Relaxed structures from a DFT study of the Si vacancy on Ru/Si-terminated CsCl-type RuSi(110)

They can include metastable forms and reference structures, such as a clean host or a free molecule. Learned potentials proposed many of the starting structures, and made any amorphous part.

A slab (Ru40Si39), relaxed in r2SCAN with the first 32 atoms held:
79
Lattice="5.8275 -8.2413 0 5.8275 8.2413 0 0 0 23" pbc="T T F"
Si 4.371 -6.181 6.5
Ru 2.914 -4.121 6.5
Ru 5.828 -4.121 6.5
Si 1.457 -2.06 6.5
Si 4.371 -2.06 6.5
Si 7.284 -2.06 6.5
Ru 0 0 6.5
Ru 2.914 0 6.5
Ru 5.828 0 6.5
Ru 8.741 0 6.5
Si 1.457 2.06 6.5
Si 4.371 2.06 6.5
Si 7.284 2.06 6.5
Ru 2.914 4.121 6.5
Ru 5.828 4.121 6.5
Si 4.371 6.181 6.5
Ru 5.827 -6.181 8.56
Si 4.371 -4.121 8.56
Si 7.284 -4.121 8.56
Ru 2.914 -2.06 8.56
Ru 5.828 -2.06 8.56
Ru 8.741 -2.06 8.56
Si 1.457 0 8.56
Si 4.371 0 8.56
Si 7.284 0 8.56
Si 10.198 0 8.56
Ru 2.914 2.06 8.56
Ru 5.828 2.06 8.56
Ru 8.741 2.06 8.56
Si 4.371 4.121 8.56
Si 7.284 4.121 8.56
Ru 5.828 6.181 8.56
Si 4.394 -6.181 10.641
Ru 5.833 -4.111 10.594
Ru 8.736 -4.112 10.594
Si 4.37 -2.06 10.608
Si 7.284 -2.053 10.62
Ru 2.908 -0.009 10.594
Ru 5.824 0.012 10.588
Ru 8.744 0.012 10.589
Si 1.457 2.06 10.614
Si 4.347 2.06 10.642
Si 7.284 2.06 10.612
Ru 5.824 4.109 10.588
Ru 8.745 4.108 10.589
Si 4.37 6.181 10.608
Si 7.284 6.174 10.62
Ru 5.833 8.231 10.594
Ru 5.812 -6.181 12.605
Ru 2.914 -2.084 12.598
Ru 5.826 -2.035 12.599
Ru 8.742 -2.036 12.598
Ru 2.929 2.06 12.606
Ru 5.83 2.061 12.622
Ru 8.738 2.06 12.623
Ru 5.826 6.156 12.599
Si 4.364 -4.111 12.722
Si 4.377 -0.01 12.722
Si 7.284 0.004 12.72
Si 10.192 -0.01 12.722
Si 4.377 4.13 12.722
Si 7.284 4.117 12.72
Si 7.284 -4.159 12.771
Si 1.457 0.038 12.772
Ru 5.793 -4.02 14.63
Ru 8.776 -4.019 14.63
Ru 2.95 -0.102 14.63
Ru 5.792 8.141 14.63
Si 4.44 -6.18 14.717
Si 7.282 -2.019 14.738
Ru 5.841 0.021 14.655
Ru 8.729 0.017 14.655
Si 4.299 2.061 14.716
Ru 5.841 4.101 14.655
Ru 8.728 4.104 14.655
Si 7.283 6.142 14.739
Si 4.373 -2.06 14.776
Si 7.288 2.06 14.756
Si 4.373 6.18 14.776

A slab (Ru40Si39), relaxed in r2SCAN with the first 32 atoms held:
79
Lattice="5.8275 -8.2413 0 5.8275 8.2413 0 0 0 23" pbc="T T F"
Si 4.371 -6.181 6.5
Ru 2.914 -4.121 6.5
Ru 5.828 -4.121 6.5
Si 1.457 -2.06 6.5
Si 4.371 -2.06 6.5
Si 7.284 -2.06 6.5
Ru 0 0 6.5
Ru 2.914 0 6.5
Ru 5.828 0 6.5
Ru 8.741 0 6.5
Si 1.457 2.06 6.5
Si 4.371 2.06 6.5
Si 7.284 2.06 6.5
Ru 2.914 4.121 6.5
Ru 5.828 4.121 6.5
Si 4.371 6.181 6.5
Ru 5.827 -6.181 8.56
Si 4.371 -4.121 8.56
Si 7.284 -4.121 8.56
Ru 2.914 -2.06 8.56
Ru 5.828 -2.06 8.56
Ru 8.741 -2.06 8.56
Si 1.457 0 8.56
Si 4.371 0 8.56
Si 7.284 0 8.56
Si 10.198 0 8.56
Ru 2.914 2.06 8.56
Ru 5.828 2.06 8.56
Ru 8.741 2.06 8.56
Si 4.371 4.121 8.56
Si 7.284 4.121 8.56
Ru 5.828 6.181 8.56
Si 4.396 -6.183 10.635
Ru 2.917 -4.121 10.571
Ru 5.839 -4.121 10.583
Ru 8.731 -4.121 10.583
Si 1.456 -2.06 10.614
Si 4.396 -2.059 10.634
Si 7.284 -2.06 10.625
Si 10.171 -2.059 10.635
Ru 2.912 -0.005 10.592
Ru 5.83 0.005 10.592
Ru 8.739 0.005 10.592
Si 1.456 2.059 10.625
Si 4.344 2.058 10.635
Si 7.284 2.06 10.614
Ru 5.824 4.121 10.571
Ru 5.83 8.235 10.592
Ru 5.808 -6.176 12.607
Ru 2.905 -2.08 12.59
Ru 5.808 -2.067 12.607
Ru 8.759 -2.067 12.607
Ru 2.931 2.066 12.608
Ru 5.833 2.08 12.591
Ru 8.733 2.08 12.591
Ru 5.833 6.161 12.591
Si 4.328 -4.121 12.661
Si 4.371 0 12.726
Si 10.198 -0.001 12.725
Si 4.413 4.121 12.66
Si 7.284 4.12 12.697
Si 1.457 0.045 12.768
Si 7.284 -0.046 12.766
Si 7.285 -4.122 12.881
Ru 2.933 -0.143 14.64
Ru 5.811 0.139 14.639
Ru 8.759 0.14 14.639
Ru 5.834 4.119 14.636
Ru 8.736 4.121 14.636
Ru 5.809 8.1 14.64
Si 4.458 -6.199 14.732
Ru 5.745 -4.122 14.706
Si 4.461 -2.045 14.73
Si 10.11 -2.043 14.73
Si 4.283 2.04 14.731
Si 7.285 2.128 14.711
Ru 2.998 4.119 14.706
Si 7.283 6.112 14.707
Si 7.285 -4.117 16.341
